Relaxed point defects in MgSe (F-43m)

Each is one defect in a periodic cell, named by the atoms that it adds and removes. Nearby atoms may have rearranged, and its site needn't be the most stable one. Unless it was free, the lattice is the bulk crystal's, which may come from another functional.

Mn in place of one Mg atom (Mg26MnSe27, charge +3, atomic moments summing to 2.3 μB), relaxed in r2SCAN+rVV10:
54
Lattice="-8.8924 0 8.8924 0 8.8924 8.8924 -8.8924 8.8924 0" pbc="T T T"
Mg -3.019 3.02 0.094
Mg -5.876 5.878 0.083
Mg -3.021 0.092 3.021
Mg -5.931 2.973 2.964
Mg -0.09 3.021 3.018
Mg -8.813 5.876 3.017
Mg -2.97 5.936 2.97
Mg -5.877 8.818 3.015
Se -4.444 4.446 4.448
Se -7.423 7.425 4.451
Se -10.359 10.362 4.463
Mg -5.869 0.092 5.87
Mg -8.802 3.017 5.876
Mg -2.958 2.971 5.931
Mg -5.924 5.934 5.921
Mg -0.081 5.879 5.877
Mg -3.016 8.818 5.878
Mg -5.944 11.834 5.945
Mg -11.833 5.94 5.95
Mg -8.888 8.888 5.97
Se -7.42 4.465 7.42
Se -10.374 7.412 7.41
Se -4.456 7.425 7.421
Se -13.318 10.363 7.423
Se -7.41 10.377 7.41
Se -10.357 13.331 7.426
Mg -5.873 3.02 8.799
Mg -3.017 5.878 8.808
Mg -8.892 5.971 8.892
Mg -11.814 8.888 8.896
Mg -5.971 8.89 8.889
Mg -8.891 11.815 8.894
Mn -8.886 17.759 8.899
Se -16.438 10.256 10.235
Se -10.269 16.429 10.265
Se -10.364 4.466 10.365
Se -13.331 7.426 10.363
Se -7.411 7.412 10.374
Se -10.375 10.377 10.375
Se -4.465 10.363 10.362
Se -13.338 13.336 10.387
Se -7.426 13.332 10.36
Mg -5.949 5.944 11.835
Mg -8.895 8.89 11.814
Mg -11.839 11.833 11.842
Se -10.363 7.427 13.332
Se -13.339 10.386 13.339
Se -7.423 10.363 13.322
Se -16.29 13.337 13.339
Se -10.385 13.333 13.341
Se -13.336 16.284 13.339
Se -13.337 13.335 16.291
Se -16.408 16.43 16.411
Se -10.231 10.245 16.451

Mn in place of one Mg atom (Mg26MnSe27, charge +1, atomic moments summing to 3.8 μB), relaxed in r2SCAN+rVV10:
54
Lattice="-8.8924 0 8.8924 0 8.8924 8.8924 -8.8924 8.8924 0" pbc="T T T"
Mg -5.923 5.9 0.047
Mn -8.891 8.892 0.002
Mg -2.943 0.056 2.965
Mg -0.019 3.006 2.988
Mg -8.816 5.891 3.005
Mg -2.991 5.922 2.963
Mg -5.927 8.882 2.989
Se -4.449 4.428 4.452
Se -7.397 7.412 4.474
Se -10.352 10.375 4.46
Mg -5.948 0.045 5.926
Mg -8.877 3.001 5.907
Mg -5.906 5.923 5.939
Mg -0.068 5.889 5.886
Mg -11.851 5.952 5.935
Mg -11.875 11.832 5.934
Mg -5.926 11.856 5.932
Mg -8.881 8.889 5.955
Se -7.416 4.46 7.413
Se -10.377 7.419 7.418
Se -4.429 7.424 7.409
Se -13.362 10.361 7.436
Se -7.398 10.38 7.411
Se -10.378 13.304 7.405
Mg -2.964 5.906 8.84
Mg -11.847 2.993 8.899
Mg -5.937 2.99 8.884
Mg -8.894 5.944 8.895
Mg -11.855 8.884 8.905
Mg -5.93 8.89 8.883
Mg -8.89 11.833 8.893
Se -10.273 16.3 10.325
Se -10.374 4.463 10.376
Se -13.357 7.419 10.377
Se -7.408 7.421 10.365
Se -16.364 10.341 10.359
Se -10.383 10.377 10.371
Se -4.425 10.369 10.35
Se -7.403 13.303 10.38
Se -13.334 13.357 10.377
Mg -5.93 5.953 11.844
Mg -8.904 8.886 11.832
Mg -11.853 11.856 11.847
Mg -5.911 11.832 11.859
Se -10.387 7.41 13.314
Se -13.335 10.39 13.337
Se -7.434 10.371 13.33
Se -16.281 13.359 13.341
Se -10.39 13.359 13.331
Se -13.335 16.328 13.335
Mg -11.853 8.884 14.799
Se -10.317 10.342 16.326
Se -13.339 13.357 16.294
Se -16.403 16.293 16.354

Mn in place of one Mg atom (Mg26MnSe27, charge -1, atomic moments summing to 4 μB), relaxed in r2SCAN+rVV10:
54
Lattice="-8.8924 0 8.8924 0 8.8924 8.8924 -8.8924 8.8924 0" pbc="T T T"
Mg -2.969 5.922 2.968
Mg -8.884 5.956 2.954
Mg -5.946 8.9 2.957
Se -4.444 4.436 4.45
Se -10.374 10.376 4.443
Se -7.402 7.41 4.459
Mg -5.925 5.922 5.926
Mg -8.889 8.894 5.92
Mg -11.854 11.847 5.93
Se -7.411 4.442 7.407
Se -10.372 7.413 7.414
Se -4.451 7.412 7.405
Se -13.347 10.376 7.411
Se -7.407 10.375 7.413
Se -10.375 13.337 7.409
Mn -8.893 0.008 8.893
Mg -8.893 5.915 8.892
Mg -14.837 5.955 8.897
Mg -2.948 5.954 8.892
Mg -11.864 8.895 8.892
Mg -5.916 8.892 8.893
Mg -14.83 11.85 8.909
Mg -8.892 11.855 8.892
Se -10.374 4.441 10.379
Se -13.332 7.415 10.38
Se -7.412 7.412 10.37
Se -16.31 10.368 10.369
Se -10.375 10.376 10.375
Se -4.437 10.377 10.375
Se -13.328 13.346 10.369
Se -7.409 13.335 10.376
Se -10.366 16.308 10.372
Mg -11.843 17.767 11.85
Mg -8.893 8.893 11.867
Mg -17.762 11.849 11.858
Mg -11.859 11.856 11.87
Mg -5.926 11.851 11.858
Mg -14.816 14.818 11.86
Se -10.381 7.41 13.327
Se -13.337 10.369 13.337
Se -7.411 10.379 13.34
Se -16.302 13.353 13.348
Se -10.369 13.353 13.329
Se -13.339 16.302 13.341
Mg -8.894 5.956 14.829
Mg -11.84 8.901 14.828
Mg -8.915 11.849 14.821
Mg -14.814 11.853 14.81
Mg -11.857 14.817 14.817
Mg -14.837 17.769 14.827
Se -10.364 10.363 16.313
Se -13.35 13.351 16.305
Se -16.311 16.31 16.307
Mg -11.85 11.853 17.765

Mn in place of one Mg atom (Mg26MnSe27, atomic moments summing to 4.5 μB), relaxed in r2SCAN+rVV10:
54
Lattice="-8.8924 0 8.8924 0 8.8924 8.8924 -8.8924 8.8924 0" pbc="T T T"
Mn -8.891 8.892 0.001
Mg -0.007 2.969 2.966
Mg -8.877 5.925 2.969
Mg -2.975 5.926 2.963
Mg -11.846 8.896 2.967
Mg -5.932 8.894 2.967
Se -4.446 4.439 4.447
Se -7.404 7.411 4.455
Se -10.368 10.375 4.454
Mg -8.885 2.968 5.928
Mg -11.856 5.934 5.929
Mg -5.916 5.926 5.931
Mg -0.014 5.925 5.925
Mg -8.886 8.891 5.936
Mg -11.86 11.847 5.932
Se -7.41 4.456 7.411
Se -10.377 7.418 7.413
Se -4.435 7.411 7.411
Se -13.348 10.374 7.412
Se -7.4 10.374 7.412
Se -10.374 13.329 7.41
Mg -11.852 2.968 8.894
Mg -5.932 2.968 8.892
Mg -8.892 5.936 8.893
Mg -11.867 8.89 8.894
Mg -5.916 8.891 8.892
Mg -8.891 11.845 8.893
Mg -11.846 14.818 8.891
Mg -5.937 14.818 8.895
Se -10.375 4.457 10.374
Se -13.349 7.411 10.375
Se -7.407 7.418 10.371
Se -16.312 10.376 10.371
Se -10.383 10.374 10.372
Se -4.436 10.374 10.373
Se -13.338 13.345 10.376
Se -7.41 13.328 10.375
Se -10.362 16.305 10.375
Mg -5.927 5.934 11.856
Mg -8.898 8.891 11.85
Mg -5.923 11.847 11.855
Mg -11.856 11.861 11.857
Se -10.38 7.411 13.331
Se -13.338 10.382 13.339
Se -7.416 10.375 13.332
Se -16.3 13.345 13.337
Se -10.376 13.345 13.34
Se -13.338 16.308 13.338
Mg -11.851 8.894 14.819
Mg -5.937 8.895 14.818
Mg -14.82 11.861 14.82
Se -10.364 10.375 16.308
Se -13.338 13.345 16.301
Se -16.314 16.306 16.303

Mn in place of one Mg atom (Mg26MnSe27, charge +2, atomic moments summing to 3 μB), loosely relaxed in r2SCAN+rVV10:
54
Lattice="-8.8924 0 8.8924 0 8.8924 8.8924 -8.8924 8.8924 0" pbc="T T T"
Mg -3.006 2.982 0.035
Mg -5.894 5.919 0.078
Mg -3.002 0.094 3.005
Mg -5.931 2.976 2.959
Mg -0.042 2.983 3.009
Mg -8.815 5.918 3.004
Mg -2.956 5.887 2.958
Mg -5.854 8.816 3.041
Se -4.443 4.43 4.45
Se -7.4 7.409 4.484
Se -10.357 10.366 4.473
Mg -5.89 0.094 5.887
Mg -8.859 2.983 5.881
Mg -11.842 5.945 5.944
Mg -5.933 5.887 5.938
Mg -0.076 5.922 5.893
Mg -3.035 8.828 5.854
Mg -11.848 11.867 5.938
Mg -5.946 11.857 5.947
Mg -8.882 8.885 5.968
Se -7.434 4.415 7.429
Se -10.37 7.407 7.416
Se -4.476 7.415 7.402
Se -13.315 10.365 7.427
Se -7.411 10.385 7.413
Se -10.359 13.344 7.424
Mg -5.889 2.98 8.848
Mg -2.995 5.922 8.816
Mn -8.893 0.051 8.892
Mg -8.892 5.943 8.892
Mg -11.818 8.885 8.903
Mg -5.964 8.888 8.885
Mg -8.889 11.837 8.896
Se -16.336 10.215 10.347
Se -10.271 16.42 10.286
Se -10.354 4.415 10.352
Se -13.304 7.411 10.384
Se -7.415 7.408 10.368
Se -10.372 10.384 10.372
Se -4.466 10.367 10.358
Se -7.42 13.343 10.366
Se -13.332 13.357 10.377
Mg -5.943 5.946 11.84
Mg -8.9 8.888 11.819
Mg -11.84 11.857 11.837
Se -10.383 7.414 13.305
Se -13.341 10.417 13.336
Se -7.426 10.369 13.314
Se -16.297 13.359 13.346
Se -10.384 13.359 13.328
Se -13.339 16.303 13.338
Se -10.34 10.227 16.331
Se -13.349 13.359 16.296
Se -16.396 16.421 16.401

Mn in place of one Mg atom (Mg26MnSe27, charge +2, atomic moments summing to 3.1 μB), loosely relaxed in HSE06:
54
Lattice="-8.8924 0 8.8924 0 8.8924 8.8924 -8.8924 8.8924 0" pbc="T T T"
Mg -3.007 2.982 0.032
Mg -5.891 5.918 0.082
Mg -3.005 0.105 3.01
Mg -5.93 2.974 2.96
Mg -0.043 2.983 3.012
Mg -8.811 5.915 3.008
Mg -2.955 5.886 2.958
Mg -5.852 8.815 3.043
Se -4.443 4.431 4.449
Se -7.397 7.408 4.485
Se -10.354 10.367 4.477
Mg -5.886 0.105 5.883
Mg -8.861 2.984 5.88
Mg -11.839 5.943 5.945
Mg -5.933 5.886 5.939
Mg -0.081 5.92 5.889
Mg -3.037 8.83 5.853
Mg -11.85 11.866 5.936
Mg -5.944 11.856 5.945
Mg -8.879 8.883 5.968
Se -7.432 4.412 7.428
Se -10.368 7.405 7.418
Se -4.476 7.415 7.4
Se -13.311 10.365 7.43
Se -7.411 10.387 7.414
Se -10.362 13.342 7.421
Mg -5.886 2.98 8.847
Mg -2.997 5.921 8.81
Mn -8.897 0.069 8.889
Mg -8.892 5.935 8.892
Mg -11.818 8.883 8.905
Mg -5.963 8.886 8.883
Mg -8.889 11.841 8.896
Se -10.298 16.394 10.318
Se -10.355 4.412 10.354
Se -13.304 7.409 10.387
Se -7.417 7.407 10.366
Se -16.314 10.236 10.372
Se -10.373 10.387 10.372
Se -4.468 10.369 10.355
Se -7.417 13.342 10.37
Se -13.33 13.357 10.377
Mg -5.946 5.945 11.838
Mg -8.902 8.887 11.819
Mg -11.84 11.855 11.84
Se -10.386 7.414 13.305
Se -13.342 10.415 13.335
Se -7.429 10.37 13.312
Se -16.298 13.358 13.348
Se -10.382 13.36 13.325
Se -13.339 16.303 13.338
Se -10.362 10.25 16.305
Se -13.351 13.36 16.297
Se -16.367 16.395 16.371

Mn in place of one Mg atom (Mg26MnSe27, charge +1, atomic moments summing to 3.9 μB), relaxed in HSE06:
54
Lattice="-8.8924 0 8.8924 0 8.8924 8.8924 -8.8924 8.8924 0" pbc="T T T"
Mg -5.917 5.895 0.052
Mg -2.943 0.061 2.965
Mg -8.814 5.887 3.008
Mg -2.986 5.923 2.962
Mg -5.925 8.888 2.986
Se -4.448 4.43 4.45
Se -7.394 7.414 4.467
Se -10.351 10.376 4.457
Mg -5.949 0.053 5.928
Mg -8.88 2.999 5.913
Mg -11.848 5.947 5.938
Mg -5.91 5.924 5.937
Mg -0.072 5.886 5.884
Mg -11.875 11.831 5.931
Mg -5.924 11.856 5.931
Mg -8.879 8.888 5.95
Se -7.415 4.459 7.414
Se -10.377 7.422 7.417
Se -4.429 7.421 7.406
Se -13.362 10.365 7.436
Se -7.397 10.379 7.408
Se -10.378 13.302 7.405
Mg -2.972 5.898 8.835
Mn -8.887 0.024 8.893
Mg -11.847 2.992 8.895
Mg -5.938 2.99 8.888
Mg -8.894 5.944 8.894
Mg -11.858 8.884 8.906
Mg -5.926 8.89 8.881
Mg -8.891 11.828 8.893
Se -10.284 16.28 10.328
Se -10.374 4.461 10.374
Se -13.357 7.417 10.381
Se -7.407 7.423 10.367
Se -16.344 10.355 10.372
Se -10.385 10.376 10.373
Se -4.424 10.371 10.351
Se -7.404 13.302 10.38
Se -13.333 13.356 10.376
Mg -5.933 5.949 11.842
Mg -8.906 8.886 11.836
Mg -8.907 3.004 11.875
Mg -5.911 11.832 11.86
Mg -11.855 11.856 11.851
Se -10.39 7.412 13.32
Se -13.336 10.387 13.337
Se -7.435 10.373 13.331
Se -16.285 13.359 13.343
Se -10.386 13.358 13.331
Se -13.336 16.328 13.337
Mg -11.856 8.891 14.801
Se -10.335 10.353 16.313
Se -13.341 13.357 16.297
Se -16.391 16.274 16.35

Mn in place of one Mg atom (Mg26MnSe27, charge +3, atomic moments summing to 2.5 μB), loosely relaxed in HSE06:
54
Lattice="-8.8924 0 8.8924 0 8.8924 8.8924 -8.8924 8.8924 0" pbc="T T T"
Mg -2.985 2.972 0.045
Mg -5.9 5.918 0.057
Mg -3.003 0.087 3.016
Mg -5.916 2.992 2.96
Mg -0.061 2.977 3.006
Mg -8.828 5.91 3.017
Mg -5.887 8.84 3.016
Se -4.443 4.462 4.446
Se -7.408 7.415 4.484
Se -10.377 10.377 4.48
Mg -5.891 0.09 5.877
Mg -8.843 2.982 5.884
Mg -2.972 2.993 5.933
Mg -11.848 5.92 5.936
Mg -5.922 5.918 5.944
Mg -0.069 5.914 5.881
Mg -3 8.849 5.879
Mg -5.946 11.866 5.945
Mg -8.909 8.898 5.952
Se -7.422 4.431 7.419
Se -10.376 7.383 7.414
Se -4.457 7.427 7.417
Se -13.322 10.371 7.411
Se -7.422 10.357 7.43
Se -10.366 13.35 7.417
Mg -5.905 2.971 8.832
Mg -2.991 5.92 8.832
Mn -8.904 0.024 8.887
Mg -8.886 5.932 8.896
Mg -11.837 8.898 8.873
Mg -5.941 8.892 8.914
Mg -8.891 11.886 8.896
Se -10.36 4.429 10.361
Se -13.321 7.419 10.371
Se -7.408 7.391 10.373
Se -16.353 10.262 10.364
Se -10.365 10.357 10.363
Se -4.456 10.373 10.372
Se -13.337 13.332 10.372
Se -7.416 13.35 10.373
Se -10.302 16.376 10.359
Mg -11.85 5.917 11.845
Mg -5.942 5.924 11.847
Mg -8.87 8.893 11.835
Mg -11.839 11.866 11.842
Se -10.374 7.421 13.307
Se -13.343 10.389 13.337
Se -7.408 10.381 13.307
Se -16.303 13.332 13.344
Se -10.379 13.335 13.332
Se -13.341 16.28 13.339
Se -10.319 10.275 16.309
Se -13.345 13.333 16.306
Se -16.362 16.38 16.331

Mn in place of one Mg atom (Mg26MnSe27, charge -1, atomic moments summing to 4.2 μB), relaxed in HSE06:
54
Lattice="-8.8924 0 8.8924 0 8.8924 8.8924 -8.8924 8.8924 0" pbc="T T T"
Mg -5.926 2.962 2.964
Mg -8.887 5.933 2.971
Mg -2.967 5.92 2.966
Mg -11.849 8.886 2.965
Mg -8.885 11.856 2.975
Se -4.445 4.441 4.447
Se -10.372 10.372 4.449
Se -7.405 7.412 4.451
Mg -11.858 5.931 5.927
Mg -5.925 5.919 5.928
Mg -8.891 8.893 5.928
Mg -11.855 11.852 5.931
Se -7.415 4.442 7.414
Se -10.376 7.414 7.414
Se -4.448 7.412 7.41
Se -13.343 10.371 7.411
Se -7.411 10.377 7.414
Se -10.372 13.341 7.411
Mn -8.897 0.012 8.889
Mg -14.819 5.933 8.893
Mg -8.893 5.927 8.892
Mg -2.961 5.934 8.889
Mg -11.859 8.895 8.893
Mg -5.925 8.894 8.893
Mg -14.816 11.858 8.897
Mg -8.891 11.856 8.892
Mg -2.969 11.861 8.89
Se -10.369 4.443 10.373
Se -13.338 7.412 10.377
Se -7.409 7.411 10.372
Se -16.307 10.372 10.369
Se -10.372 10.376 10.371
Se -4.442 10.371 10.375
Se -13.335 13.343 10.376
Se -7.409 13.343 10.373
Se -10.36 16.307 10.365
Mg -14.818 8.901 11.864
Mg -8.892 8.893 11.858
Mg -11.854 11.855 11.861
Mg -14.818 14.822 11.86
Se -10.376 7.41 13.332
Se -13.336 10.385 13.341
Se -7.41 10.372 13.337
Se -16.299 13.344 13.341
Se -10.38 13.344 13.338
Se -13.338 16.307 13.338
Mg -8.895 5.936 14.818
Mg -11.855 8.896 14.815
Mg -5.935 8.885 14.821
Mg -14.82 11.855 14.817
Mg -8.899 11.857 14.81
Se -10.373 10.376 16.307
Se -13.339 13.341 16.3
Se -16.315 16.308 16.316
